Relaxed crystal structures

BiPtTe (P213), relaxed in r2SCAN+rVV10:
{"group": "P2_13", "cell": {"a": 6.69}, "sites": [["Bi", "4a", 0.3689, 0.3689, 0.3689], ["Pt", "4a", 0.0041, 0.0041, 0.0041], ["Te", "4a", 0.6269, 0.6269, 0.6269]]}

BiPtSe (P213), relaxed in r2SCAN+rVV10:
{"group": "P2_13", "cell": {"a": 6.473}, "sites": [["Bi", "4a", 0.371, 0.371, 0.371], ["Pt", "4a", 0.0109, 0.0109, 0.0109], ["Se", "4a", 0.6202, 0.6202, 0.6202]]}

PtPbBi (Fmmm), relaxed in r2SCAN+rVV10:
{"group": "Fmmm", "cell": {"a": 9.81, "b": 10.05, "c": 5.814}, "sites": [["Pt", "8f", 0.25, 0.25, 0.25], ["Pb", "8g", 0.1629, 0, 0], ["Bi", "8h", 0, 0.3352, 0]]}

PtPbBi (P213), relaxed in r2SCAN+rVV10:
{"group": "P2_13", "cell": {"a": 6.738}, "sites": [["Bi", "4a", 0.3708, 0.3708, 0.3708], ["Pt", "4a", -0.004, -0.004, -0.004], ["Pb", "4a", 0.6333, 0.6333, 0.6333]]}

BiPtTe (P3m1), relaxed in r2SCAN+rVV10:
{"group": "P3m1", "cell": {"a": 4.1, "c": 5.317}, "sites": [["Pt", "1a", 0, 0, 0], ["Bi", "1b", "1/3", "2/3", 0.2711], ["Te", "1c", "2/3", "1/3", 0.7582]]}

MgPtSb (F-43m), relaxed in r2SCAN+rVV10:
{"group": "F-43m", "cell": {"a": 6.271}, "sites": [["Mg", "4a", 0, 0, 0], ["Pt", "4c", 0.25, 0.25, 0.25], ["Sb", "4b", 0.5, 0.5, 0.5]]}

LiPtBi (F-43m), relaxed in r2SCAN+rVV10:
{"group": "F-43m", "cell": {"a": 6.302}, "sites": [["Li", "4a", 0, 0, 0], ["Pt", "4c", 0.25, 0.25, 0.25], ["Bi", "4b", 0.5, 0.5, 0.5]]}

BaPtSb (P-6m2), relaxed in r2SCAN+rVV10:
{"group": "P-6m2", "cell": {"a": 4.554, "c": 4.896}, "sites": [["Ba", "1a", 0, 0, 0], ["Pt", "1d", "1/3", "2/3", 0.5], ["Sb", "1f", "2/3", "1/3", 0.5]]}

BaPtAs (P-6m2), relaxed in r2SCAN+rVV10:
{"group": "P-6m2", "cell": {"a": 4.314, "c": 4.774}, "sites": [["Ba", "1a", 0, 0, 0], ["Pt", "1d", "1/3", "2/3", 0.5], ["As", "1f", "2/3", "1/3", 0.5]]}

SrPtSb (P-6m2), relaxed in r2SCAN+rVV10:
{"group": "P-6m2", "cell": {"a": 4.514, "c": 4.512}, "sites": [["Sr", "1a", 0, 0, 0], ["Pt", "1d", "1/3", "2/3", 0.5], ["Sb", "1f", "2/3", "1/3", 0.5]]}

BaPtP (P-6m2), relaxed in r2SCAN:
{"group": "P-6m2", "cell": {"a": 4.159, "c": 4.855}, "sites": [["Ba", "1a", 0, 0, 0], ["Pt", "1d", "1/3", "2/3", 0.5], ["P", "1f", "2/3", "1/3", 0.5]]}

BaPtAs (P63/mmc), relaxed in r2SCAN+rVV10:
{"group": "P6_3/mmc", "cell": {"a": 4.31, "c": 9.559}, "sites": [["Ba", "2a", 0, 0, 0], ["Pt", "2c", "1/3", "2/3", 0.25], ["As", "2d", "1/3", "2/3", 0.75]]}

SrPtAs (P63/mmc), relaxed in r2SCAN+rVV10:
{"group": "P6_3/mmc", "cell": {"a": 4.252, "c": 8.937}, "sites": [["Sr", "2a", 0, 0, 0], ["Pt", "2c", "1/3", "2/3", 0.25], ["As", "2d", "1/3", "2/3", 0.75]]}

BaPtBi (P-6m2), relaxed in r2SCAN:
{"group": "P-6m2", "cell": {"a": 4.73, "c": 4.861}, "sites": [["Ba", "1a", 0, 0, 0], ["Pt", "1d", "1/3", "2/3", 0.5], ["Bi", "1f", "2/3", "1/3", 0.5]]}

BaPtBi (P63/mmc), relaxed in r2SCAN:
{"group": "P6_3/mmc", "cell": {"a": 4.716, "c": 9.815}, "sites": [["Ba", "2a", 0, 0, 0], ["Pt", "2c", "1/3", "2/3", 0.25], ["Bi", "2d", "1/3", "2/3", 0.75]]}

BaPtSb (P63/mmc), relaxed in r2SCAN+rVV10:
{"group": "P6_3/mmc", "cell": {"a": 4.552, "c": 9.815}, "sites": [["Ba", "2a", 0, 0, 0], ["Pt", "2c", "1/3", "2/3", 0.25], ["Sb", "2d", "1/3", "2/3", 0.75]]}

BaPtBi (P63/mmc), relaxed in r2SCAN:
{"group": "P6_3/mmc", "cell": {"a": 4.731, "c": 19.433}, "sites": [["Ba", "2a", 0, 0, 0], ["Ba", "2b", 0, 0, 0.25], ["Pt", "4f", "1/3", "2/3", 0.1229], ["Bi", "4f", "1/3", "2/3", 0.6275]]}
